Relaxed structures from a DFT study of the V adatom on Al-terminated D022 Al3V(101)

They can include metastable forms and reference structures, such as a clean host or a free molecule. Learned potentials proposed many of the starting structures, and made any amorphous part.

A slab (Al72V17), relaxed in r2SCAN with the first 32 atoms held:
89
Lattice="7.4895 -9.052 0 7.4895 9.052 0 0 0 24" pbc="T T F"
Al 7.489 -8.604 6.5
Al 5.617 -4.078 6.5
Al 9.362 -4.078 6.5
Al 3.745 0.448 6.5
Al 7.49 0.448 6.5
Al 11.234 0.448 6.5
Al 5.617 4.974 6.5
Al 9.362 4.974 6.5
Al 5.617 -6.728 7.352
Al 9.362 -6.728 7.352
Al 3.745 -2.202 7.352
Al 7.489 -2.202 7.352
Al 11.234 -2.202 7.352
Al 5.617 2.324 7.352
Al 9.362 2.324 7.352
Al 7.49 6.85 7.352
Al 7.49 -4.853 8.205
Al 1.872 -0.326 8.205
Al 5.617 -0.327 8.205
Al 9.362 -0.327 8.205
Al 13.107 -0.327 8.205
Al 3.745 4.199 8.205
Al 7.489 4.199 8.205
Al 11.234 4.199 8.205
V 7.49 -7.503 9.057
V 5.617 -2.977 9.057
V 9.362 -2.977 9.057
V 3.745 1.549 9.057
V 7.49 1.549 9.057
V 11.234 1.549 9.057
V 5.617 6.075 9.057
V 9.362 6.075 9.057
Al 5.615 -5.628 9.9
Al 9.345 -5.629 9.883
Al 3.74 -1.105 9.907
Al 7.493 -1.101 9.895
Al 11.235 -1.102 9.907
Al 5.626 3.423 9.888
Al 9.371 3.428 9.898
Al 7.491 7.949 9.907
Al 11.231 -3.737 10.744
Al 5.621 0.763 10.748
Al 3.753 -3.745 10.757
Al 7.482 -3.743 10.764
Al 1.862 0.775 10.769
Al 9.366 0.774 10.768
Al 13.104 0.771 10.774
Al 7.496 5.31 10.779
Al 7.476 -6.387 11.641
Al 5.635 -1.851 11.643
Al 3.727 2.655 11.577
Al 7.509 2.656 11.62
Al 1.864 -1.856 11.667
Al 9.353 -1.854 11.653
Al 13.116 -1.863 11.668
Al 11.239 2.667 11.656
V 9.366 -4.529 12.444
V 5.622 -4.523 12.464
V 0.007 0.009 12.493
V 3.744 0.045 12.502
V 7.484 0.021 12.482
V 11.226 -0.021 12.485
V 5.586 4.506 12.464
V 9.394 4.535 12.464
Al 5.634 1.856 13.249
Al 7.488 -2.655 13.341
Al 11.232 -2.663 13.32
Al 3.771 -2.64 13.275
Al 1.824 1.884 13.342
Al 9.377 1.851 13.323
Al 13.108 1.858 13.315
Al 7.488 6.407 13.381
V 3.703 3.735 14.031
Al 7.627 3.794 14.23
Al 5.612 -0.813 14.315
Al 11.267 3.727 14.345
Al 7.481 -5.316 14.37
Al 1.847 -0.778 14.368
Al 9.367 -0.812 14.351
Al 13.105 -0.808 14.367
Al 9.404 -3.475 15.006
Al 5.573 -3.412 15.043
Al 3.711 1.142 15.042
Al 11.251 1.099 15.037
Al 5.541 5.526 15.042
Al 9.494 5.687 15.026
Al 7.428 -7.952 15.083
Al 7.504 1.082 15.051
Al 5.61 2.948 15.707

A slab (Al72V17), relaxed in r2SCAN with the first 32 atoms held:
89
Lattice="7.4895 -9.052 0 7.4895 9.052 0 0 0 24" pbc="T T F"
Al 7.489 -8.604 6.5
Al 5.617 -4.078 6.5
Al 9.362 -4.078 6.5
Al 3.745 0.448 6.5
Al 7.49 0.448 6.5
Al 11.234 0.448 6.5
Al 5.617 4.974 6.5
Al 9.362 4.974 6.5
Al 5.617 -6.728 7.352
Al 9.362 -6.728 7.352
Al 3.745 -2.202 7.352
Al 7.489 -2.202 7.352
Al 11.234 -2.202 7.352
Al 5.617 2.324 7.352
Al 9.362 2.324 7.352
Al 7.49 6.85 7.352
Al 7.49 -4.853 8.205
Al 1.872 -0.326 8.205
Al 5.617 -0.327 8.205
Al 9.362 -0.327 8.205
Al 13.107 -0.327 8.205
Al 3.745 4.199 8.205
Al 7.489 4.199 8.205
Al 11.234 4.199 8.205
V 7.49 -7.503 9.057
V 5.617 -2.977 9.057
V 9.362 -2.977 9.057
V 3.745 1.549 9.057
V 7.49 1.549 9.057
V 11.234 1.549 9.057
V 5.617 6.075 9.057
V 9.362 6.075 9.057
Al 5.613 -5.628 9.904
Al 9.362 -5.625 9.903
Al 3.756 -1.102 9.901
Al 7.487 -1.102 9.905
Al 11.237 -1.102 9.905
Al 5.621 3.424 9.904
Al 9.362 3.422 9.904
Al 7.478 7.95 9.901
Al 3.746 -3.747 10.76
Al 7.489 -3.743 10.773
Al 11.235 -3.743 10.773
Al 1.872 0.777 10.763
Al 5.622 0.776 10.765
Al 9.362 0.775 10.768
Al 13.102 0.777 10.765
Al 7.488 5.305 10.76
Al 7.483 -6.39 11.641
Al 1.872 -1.851 11.62
Al 9.362 -1.863 11.646
Al 3.751 2.662 11.641
Al 5.626 -1.858 11.673
Al 13.098 -1.858 11.673
Al 7.487 2.669 11.658
Al 11.237 2.669 11.658
V 7.482 -9.039 12.47
V 5.605 -4.515 12.477
V 9.362 -4.519 12.454
V 3.753 0.013 12.469
V 7.493 -0.004 12.466
V 11.23 -0.004 12.466
V 5.629 4.537 12.477
V 9.362 4.534 12.458
Al 3.719 -2.644 13.292
Al 7.522 -2.64 13.345
Al 11.202 -2.64 13.345
Al 1.873 1.865 13.288
Al 5.626 1.851 13.322
Al 9.362 1.871 13.311
Al 13.098 1.851 13.322
Al 7.516 6.408 13.293
Al 7.412 -5.254 14.274
Al 1.872 -0.814 14.282
Al 5.613 -0.758 14.327
Al 9.362 -0.811 14.343
Al 13.111 -0.758 14.327
Al 7.497 3.74 14.342
Al 11.227 3.74 14.342
Al 3.823 3.798 14.274
Al 5.553 -3.358 15.015
Al 7.523 1.11 15.026
Al 11.201 1.11 15.026
Al 9.362 5.624 15.04
Al 5.681 5.694 15.015
Al 7.564 -7.914 15.062
Al 3.671 1.138 15.062
Al 9.362 -3.533 15.158
V 9.362 -6.119 15.645

A slab (Al72V17), relaxed in r2SCAN with the first 32 atoms held:
89
Lattice="7.4895 -9.052 0 7.4895 9.052 0 0 0 24" pbc="T T F"
Al 7.489 -8.604 6.5
Al 5.617 -4.078 6.5
Al 9.362 -4.078 6.5
Al 3.745 0.448 6.5
Al 7.49 0.448 6.5
Al 11.234 0.448 6.5
Al 5.617 4.974 6.5
Al 9.362 4.974 6.5
Al 5.617 -6.728 7.352
Al 9.362 -6.728 7.352
Al 3.745 -2.202 7.352
Al 7.489 -2.202 7.352
Al 11.234 -2.202 7.352
Al 5.617 2.324 7.352
Al 9.362 2.324 7.352
Al 7.49 6.85 7.352
Al 7.49 -4.853 8.205
Al 1.872 -0.326 8.205
Al 5.617 -0.327 8.205
Al 9.362 -0.327 8.205
Al 13.107 -0.327 8.205
Al 3.745 4.199 8.205
Al 7.489 4.199 8.205
Al 11.234 4.199 8.205
V 7.49 -7.503 9.057
V 5.617 -2.977 9.057
V 9.362 -2.977 9.057
V 3.745 1.549 9.057
V 7.49 1.549 9.057
V 11.234 1.549 9.057
V 5.617 6.075 9.057
V 9.362 6.075 9.057
Al 5.606 -5.625 9.892
Al 9.362 -5.622 9.897
Al 3.754 -1.105 9.887
Al 7.49 -1.102 9.911
Al 11.236 -1.104 9.905
Al 5.629 3.424 9.895
Al 9.361 3.413 9.91
Al 7.477 7.944 9.896
Al 1.864 0.767 10.737
Al 3.743 -3.747 10.758
Al 7.482 -3.739 10.769
Al 11.241 -3.74 10.765
Al 5.621 0.78 10.784
Al 9.373 0.767 10.77
Al 13.1 0.774 10.764
Al 7.494 5.292 10.754
Al 7.466 -6.386 11.61
Al 1.864 -1.864 11.617
Al 3.771 2.669 11.62
Al 5.623 -1.861 11.673
Al 9.373 -1.873 11.661
Al 13.1 -1.86 11.661
Al 7.471 2.65 11.678
Al 11.249 2.662 11.658
V 9.356 -4.531 12.436
V 14.966 0.005 12.43
V 5.59 -4.517 12.472
V 7.522 -0.021 12.459
V 11.254 -0.007 12.501
V 5.64 4.529 12.472
V 9.373 4.519 12.456
V 3.708 0.047 12.577
Al 1.848 1.89 13.223
Al 3.714 -2.656 13.328
Al 11.228 -2.679 13.348
Al 7.508 -2.647 13.344
Al 9.378 1.86 13.296
Al 13.125 1.852 13.341
Al 7.5 6.365 13.277
Al 5.598 1.821 13.407
Al 7.397 -5.271 14.217
Al 3.84 3.666 14.198
Al 1.738 -0.92 14.272
Al 5.691 -0.773 14.333
Al 7.506 3.699 14.336
Al 9.382 -0.81 14.372
Al 13.126 -0.789 14.365
Al 11.225 3.736 14.353
V 3.557 0.843 14.841
Al 5.576 -3.394 15.031
Al 7.57 1.1 15.046
Al 11.209 1.118 15.041
Al 5.689 5.646 15.007
Al 7.583 -7.985 15.069
Al 9.366 -3.502 15.066
Al 9.318 5.548 15.055
Al 9.393 -6.111 15.761

A slab (Al72V17), relaxed in r2SCAN with the first 32 atoms held:
89
Lattice="7.4895 -9.052 0 7.4895 9.052 0 0 0 24" pbc="T T F"
Al 7.489 -8.604 6.5
Al 5.617 -4.078 6.5
Al 9.362 -4.078 6.5
Al 3.745 0.448 6.5
Al 7.49 0.448 6.5
Al 11.234 0.448 6.5
Al 5.617 4.974 6.5
Al 9.362 4.974 6.5
Al 5.617 -6.728 7.352
Al 9.362 -6.728 7.352
Al 3.745 -2.202 7.352
Al 7.489 -2.202 7.352
Al 11.234 -2.202 7.352
Al 5.617 2.324 7.352
Al 9.362 2.324 7.352
Al 7.49 6.85 7.352
Al 7.49 -4.853 8.205
Al 1.872 -0.326 8.205
Al 5.617 -0.327 8.205
Al 9.362 -0.327 8.205
Al 13.107 -0.327 8.205
Al 3.745 4.199 8.205
Al 7.489 4.199 8.205
Al 11.234 4.199 8.205
V 7.49 -7.503 9.057
V 5.617 -2.977 9.057
V 9.362 -2.977 9.057
V 3.745 1.549 9.057
V 7.49 1.549 9.057
V 11.234 1.549 9.057
V 5.617 6.075 9.057
V 9.362 6.075 9.057
Al 5.623 -5.635 9.898
Al 9.362 -5.627 9.904
Al 3.745 -1.103 9.888
Al 7.49 -1.1 9.899
Al 11.234 -1.105 9.901
Al 5.617 3.425 9.904
Al 9.356 3.417 9.898
Al 7.489 7.952 9.899
Al 3.745 -3.764 10.739
Al 7.486 -3.749 10.759
Al 11.234 -3.744 10.759
Al 1.877 0.791 10.787
Al 5.613 0.791 10.787
Al 9.364 0.771 10.759
Al 13.104 0.771 10.758
Al 7.493 5.303 10.759
Al 1.858 -1.866 11.642
Al 5.631 -1.866 11.641
Al 11.234 2.65 11.631
Al 7.5 -6.391 11.663
Al 9.361 -1.862 11.653
Al 13.107 -1.862 11.653
Al 3.745 2.686 11.676
Al 7.479 2.661 11.663
V 9.345 -4.513 12.45
V 7.518 -0.013 12.434
V 14.951 -0.014 12.434
V 5.634 4.539 12.449
V 5.605 -4.531 12.456
V 11.234 -0.008 12.472
V 9.374 4.521 12.457
V 3.745 0.03 12.621
Al 3.745 -2.724 13.239
Al 7.491 -2.667 13.319
Al 11.235 -2.674 13.296
Al 9.357 1.846 13.302
Al 13.111 1.846 13.301
Al 7.487 6.385 13.319
Al 1.876 1.9 13.394
Al 5.614 1.899 13.393
Al 7.481 -5.315 14.314
Al 1.712 -0.73 14.297
Al 5.778 -0.731 14.297
Al 11.235 3.644 14.262
Al 3.745 3.66 14.327
Al 7.496 3.737 14.313
Al 9.361 -0.806 14.354
Al 13.106 -0.807 14.354
V 3.745 0.884 14.894
Al 5.601 -3.49 14.996
Al 9.393 -3.454 15.006
Al 11.235 1.08 15.035
Al 5.586 5.597 15.007
Al 9.378 5.563 14.995
Al 7.447 -7.897 15.07
Al 7.53 1.155 15.07
Al 3.745 -1.617 15.73

A slab (Al72V17), relaxed in r2SCAN with the first 32 atoms held:
89
Lattice="7.4895 -9.052 0 7.4895 9.052 0 0 0 24" pbc="T T F"
Al 7.489 -8.604 6.5
Al 5.617 -4.078 6.5
Al 9.362 -4.078 6.5
Al 3.745 0.448 6.5
Al 7.49 0.448 6.5
Al 11.234 0.448 6.5
Al 5.617 4.974 6.5
Al 9.362 4.974 6.5
Al 5.617 -6.728 7.352
Al 9.362 -6.728 7.352
Al 3.745 -2.202 7.352
Al 7.489 -2.202 7.352
Al 11.234 -2.202 7.352
Al 5.617 2.324 7.352
Al 9.362 2.324 7.352
Al 7.49 6.85 7.352
Al 7.49 -4.853 8.205
Al 1.872 -0.326 8.205
Al 5.617 -0.327 8.205
Al 9.362 -0.327 8.205
Al 13.107 -0.327 8.205
Al 3.745 4.199 8.205
Al 7.489 4.199 8.205
Al 11.234 4.199 8.205
V 7.49 -7.503 9.057
V 5.617 -2.977 9.057
V 9.362 -2.977 9.057
V 3.745 1.549 9.057
V 7.49 1.549 9.057
V 11.234 1.549 9.057
V 5.617 6.075 9.057
V 9.362 6.075 9.057
Al 5.623 -5.635 9.905
Al 9.347 -5.623 9.892
Al 3.745 -1.101 9.891
Al 7.504 -1.1 9.899
Al 11.234 -1.104 9.918
Al 5.632 3.429 9.892
Al 9.356 3.417 9.905
Al 7.475 7.952 9.899
Al 3.745 -3.756 10.729
Al 1.858 0.778 10.746
Al 5.631 0.778 10.746
Al 7.484 -3.743 10.776
Al 11.234 -3.735 10.765
Al 9.363 0.771 10.784
Al 13.106 0.771 10.784
Al 7.495 5.309 10.776
Al 1.855 -1.844 11.608
Al 5.634 -1.844 11.608
Al 3.745 2.653 11.585
Al 7.497 -6.399 11.669
Al 9.351 -1.864 11.681
Al 13.117 -1.864 11.681
Al 7.482 2.654 11.669
Al 11.234 2.669 11.654
V 5.576 -4.5 12.448
V 3.745 0.017 12.387
V 9.403 4.552 12.448
V 7.504 -9.027 12.495
V 9.357 -4.536 12.476
V 7.475 0.025 12.495
V 11.234 -0.03 12.517
V 5.622 4.516 12.476
Al 3.744 -2.622 13.202
Al 1.956 1.821 13.327
Al 5.533 1.821 13.327
Al 9.375 1.85 13.33
Al 13.094 1.85 13.33
Al 11.234 -2.662 13.376
Al 7.459 -2.63 13.371
Al 7.521 6.422 13.371
V 3.745 3.774 14.046
Al 1.942 -0.802 14.237
Al 5.547 -0.803 14.237
Al 7.276 -5.224 14.274
Al 7.704 3.828 14.274
Al 9.341 -0.806 14.392
Al 13.127 -0.806 14.392
Al 11.234 3.727 14.351
Al 5.626 5.545 15.05
Al 7.478 -7.927 15.062
Al 9.353 -3.508 15.05
Al 5.43 -3.334 15.066
Al 7.501 1.125 15.062
Al 11.234 1.091 15.058
Al 9.549 5.718 15.066
Al 9.347 -6.073 15.703
Al 5.632 2.979 15.703

A slab (Al72V17), relaxed in r2SCAN with the first 32 atoms held:
89
Lattice="7.4895 -9.052 0 7.4895 9.052 0 0 0 24" pbc="T T F"
Al 7.489 -8.604 6.5
Al 5.617 -4.078 6.5
Al 9.362 -4.078 6.5
Al 3.745 0.448 6.5
Al 7.49 0.448 6.5
Al 11.234 0.448 6.5
Al 5.617 4.974 6.5
Al 9.362 4.974 6.5
Al 5.617 -6.728 7.352
Al 9.362 -6.728 7.352
Al 3.745 -2.202 7.352
Al 7.489 -2.202 7.352
Al 11.234 -2.202 7.352
Al 5.617 2.324 7.352
Al 9.362 2.324 7.352
Al 7.49 6.85 7.352
Al 7.49 -4.853 8.205
Al 1.872 -0.326 8.205
Al 5.617 -0.327 8.205
Al 9.362 -0.327 8.205
Al 13.107 -0.327 8.205
Al 3.745 4.199 8.205
Al 7.489 4.199 8.205
Al 11.234 4.199 8.205
V 7.49 -7.503 9.057
V 5.617 -2.977 9.057
V 9.362 -2.977 9.057
V 3.745 1.549 9.057
V 7.49 1.549 9.057
V 11.234 1.549 9.057
V 5.617 6.075 9.057
V 9.362 6.075 9.057
Al 5.615 -5.627 9.9
Al 9.345 -5.629 9.883
Al 3.74 -1.105 9.907
Al 7.493 -1.101 9.895
Al 11.235 -1.102 9.907
Al 5.627 3.423 9.888
Al 9.371 3.428 9.898
Al 7.491 7.949 9.907
Al 11.232 -3.737 10.744
Al 5.62 0.763 10.748
Al 3.753 -3.745 10.757
Al 7.482 -3.743 10.763
Al 1.862 0.775 10.769
Al 9.366 0.774 10.768
Al 13.104 0.771 10.774
Al 7.496 5.31 10.779
Al 7.476 -6.387 11.641
Al 5.635 -1.851 11.644
Al 3.727 2.655 11.577
Al 7.509 2.656 11.62
Al 1.864 -1.856 11.667
Al 9.353 -1.854 11.653
Al 13.116 -1.863 11.668
Al 11.239 2.667 11.656
V 9.365 -4.529 12.443
V 5.622 -4.523 12.465
V 0.007 0.009 12.493
V 3.744 0.045 12.502
V 7.484 0.021 12.482
V 11.226 -0.021 12.484
V 5.586 4.506 12.464
V 9.394 4.535 12.463
Al 5.634 1.856 13.249
Al 7.488 -2.654 13.341
Al 11.231 -2.663 13.319
Al 3.77 -2.64 13.275
Al 1.824 1.884 13.342
Al 9.376 1.851 13.323
Al 13.108 1.858 13.315
Al 7.488 6.408 13.381
V 3.702 3.735 14.031
Al 7.627 3.795 14.23
Al 5.612 -0.813 14.315
Al 11.267 3.728 14.345
Al 7.482 -5.316 14.369
Al 1.847 -0.778 14.368
Al 9.367 -0.811 14.35
Al 13.105 -0.807 14.367
Al 9.404 -3.475 15.006
Al 5.573 -3.412 15.043
Al 3.712 1.142 15.041
Al 11.25 1.099 15.037
Al 5.541 5.527 15.041
Al 9.494 5.687 15.026
Al 7.428 -7.952 15.083
Al 7.504 1.083 15.051
Al 5.61 2.949 15.706
